Relaxed surfaces of YAl2 (I41/amd)

Miller indices refer to the conventional cell with roughly a = 4.2 Å, c = 15.2 Å. A slab's termination, or an adsorbate's site, needn't be the most stable one. Unless it was free, the lattice is the bulk crystal's, which may come from another functional.

A (105) slab (16 Al and 8 Y atoms), relaxed in RPBE with the first 12 atoms held:
24
Lattice="4.2546 0 0 -2.1273 13.1269 0 0 0 23.8531" pbc="T T F"
Al 1.064 6.905 10.143
Y 3.191 4.442 10.368
Al 1.064 1.979 10.593
Al -1.064 12.607 10.767
Y 1.064 10.144 10.992
Al -1.064 7.681 11.216
Al 1.064 3.458 12.637
Y 3.191 0.995 12.862
Al -1.064 11.659 13.086
Al -1.064 9.159 13.26
Y 1.064 6.696 13.485
Al 3.191 4.234 13.71
Al 1.064 10.09 7.734
Al 1.064 5.501 7.937
Y -1.064 7.922 8.045
Al 1.064 2.897 8.164
Al -1.064 11.181 8.611
Y 3.191 0.481 8.68
Y 1.064 10.658 15.173
Al -1.064 13.085 15.242
Al -1.064 8.241 15.689
Y 1.064 3.216 15.808
Al 3.191 5.638 15.916
Al 3.191 1.049 16.119

A (105) slab (16 Al and 8 Y atoms), relaxed in RPBE with the first 12 atoms held:
24
Lattice="4.2546 0 0 -2.1273 13.1269 0 0 0 23.8531" pbc="T T F"
Al 1.064 10.09 6.484
Al 1.064 5.501 6.687
Y -1.064 7.922 6.795
Al 1.064 2.897 6.914
Y 3.191 0.481 7.43
Al -1.064 11.181 7.361
Al 1.064 6.905 8.893
Y 3.191 4.442 9.118
Al 1.064 1.979 9.343
Al -1.064 12.607 9.517
Y 1.064 10.144 9.742
Al -1.064 7.681 9.966
Al 1.065 3.492 11.358
Y 3.193 0.961 11.562
Al -1.062 11.609 11.83
Al -1.062 9.074 12.095
Y 1.065 6.649 12.269
Al 3.192 4.246 12.5
Y 1.065 10.64 13.94
Al -1.061 13.07 13.96
Al -1.061 8.221 14.536
Y 1.065 3.195 14.561
Al 3.194 5.613 14.726
Al 3.193 1.032 14.831

A (105) slab with O added as an adsorbate (32 Al, 1 O and 16 Y atoms), relaxed in RPBE with the first 24 atoms held:
49
Lattice="8.5092 0 0 -2.1273 13.1269 0 0 0 23.8531" pbc="T T F"
Al 1.064 10.09 6.484
Al 5.318 10.09 6.484
Al 1.064 5.501 6.687
Al 5.318 5.501 6.687
Y -1.064 7.922 6.795
Y 3.191 7.922 6.795
Al 1.064 2.897 6.914
Al 5.318 2.897 6.914
Y 3.191 0.481 7.43
Y 7.446 0.481 7.43
Al -1.064 11.181 7.361
Al 3.191 11.181 7.361
Al 1.064 6.905 8.893
Al 5.318 6.905 8.893
Y 3.191 4.442 9.118
Y 7.446 4.442 9.118
Al 1.064 1.979 9.343
Al 5.318 1.979 9.343
Al -1.064 12.607 9.517
Al 3.191 12.607 9.517
Y 1.064 10.144 9.742
Y 5.318 10.144 9.742
Al -1.064 7.681 9.966
Al 3.191 7.681 9.966
Al 1.051 3.515 11.354
Al 5.33 3.517 11.357
Y 3.23 0.989 11.568
Y 7.414 0.997 11.571
Al -1.062 11.625 11.818
Al 3.202 11.625 11.88
Al -1.057 9.087 12.005
Al 3.205 9.103 12.102
Y 1.087 6.68 12.284
Y 5.301 6.683 12.289
Al 3.194 4.268 12.479
Al 7.444 4.327 12.507
Al 1.063 0.132 13.797
Y 0.802 10.597 14.113
Y 5.584 10.596 14.104
Al 3.192 13.025 14.059
Al -1.056 8.082 14.411
Y 1.075 3.186 14.54
Al 3.182 8.232 14.516
Y 5.306 3.178 14.551
Al 3.2 5.619 14.72
Al 7.447 5.529 14.842
Al 3.188 1.008 14.883
Al 7.449 1.029 14.871
O -1.065 9.77 15.095

A (105) slab with O added as an adsorbate (32 Al, 1 O and 16 Y atoms), relaxed in RPBE with the first 24 atoms held:
49
Lattice="8.5092 0 0 -2.1273 13.1269 0 0 0 23.8531" pbc="T T F"
Al 1.064 10.09 6.484
Al 5.318 10.09 6.484
Al 1.064 5.501 6.687
Al 5.318 5.501 6.687
Y -1.064 7.922 6.795
Y 3.191 7.922 6.795
Al 1.064 2.897 6.914
Al 5.318 2.897 6.914
Y 3.191 0.481 7.43
Y 7.446 0.481 7.43
Al -1.064 11.181 7.361
Al 3.191 11.181 7.361
Al 1.064 6.905 8.893
Al 5.318 6.905 8.893
Y 3.191 4.442 9.118
Y 7.446 4.442 9.118
Al 1.064 1.979 9.343
Al 5.318 1.979 9.343
Al -1.064 12.607 9.517
Al 3.191 12.607 9.517
Y 1.064 10.144 9.742
Y 5.318 10.144 9.742
Al -1.064 7.681 9.966
Al 3.191 7.681 9.966
Al 5.392 3.432 11.399
Al 1.022 3.464 11.403
Y 3.2 0.936 11.517
Y 7.449 0.911 11.501
Al -1.138 11.586 11.836
Al 3.257 11.599 11.845
Y 5.345 6.578 12.031
Y 1.013 6.566 12.122
Al -1.071 9.012 12.198
Al 3.176 9.024 12.18
Al 3.22 4.383 12.262
Al 7.465 4.094 12.787
Y 5.302 10.49 13.922
Y 1.057 10.852 13.911
Al -1.219 13.095 13.986
Al 3.371 13.107 14.019
Al 7.493 1.615 14.616
Y 4.986 3.289 14.622
Al 6.929 5.942 14.614
Al 3.556 5.958 14.572
Al 3.188 0.801 14.721
Y 1.502 3.373 14.652
Al -0.329 8.226 14.673
Al 2.485 8.3 14.68
O 3.241 4.41 15.497

A (105) slab (32 Al and 16 Y atoms), relaxed in RPBE with the first 24 atoms held:
48
Lattice="8.5092 0 0 -2.1273 13.1269 0 0 0 23.8531" pbc="T T F"
Al 1.064 10.09 6.484
Al 5.318 10.09 6.484
Al 1.064 5.501 6.687
Al 5.318 5.501 6.687
Y -1.064 7.922 6.795
Y 3.191 7.922 6.795
Al 1.064 2.897 6.914
Al 5.318 2.897 6.914
Y 3.191 0.481 7.43
Y 7.446 0.481 7.43
Al -1.064 11.181 7.361
Al 3.191 11.181 7.361
Al 1.064 6.905 8.893
Al 5.318 6.905 8.893
Y 3.191 4.442 9.118
Y 7.446 4.442 9.118
Al 1.064 1.979 9.343
Al 5.318 1.979 9.343
Al -1.064 12.607 9.517
Al 3.191 12.607 9.517
Y 1.064 10.144 9.742
Y 5.318 10.144 9.742
Al -1.064 7.681 9.966
Al 3.191 7.681 9.966
Al 5.323 3.449 11.373
Al 1.061 3.458 11.392
Y 3.201 0.935 11.55
Y 7.445 0.931 11.555
Al -1.08 11.559 11.811
Al 3.213 11.574 11.829
Y 1.061 6.553 12.062
Y 5.32 6.596 12.068
Al -1.084 9.004 12.201
Al 3.225 9.013 12.196
Al 7.437 4.228 12.545
Al 3.204 4.254 12.506
Y 5.323 10.619 13.903
Y 1.068 10.73 13.938
Al -1.086 13.07 13.915
Al 3.226 13.073 13.965
Y 5.295 3.151 14.56
Y 1.105 3.276 14.574
Al -0.347 8.079 14.603
Al 2.49 8.074 14.595
Al 3.598 5.706 14.705
Al 7.016 5.724 14.694
Al 3.17 1.002 14.805
Al 7.483 1.097 14.814
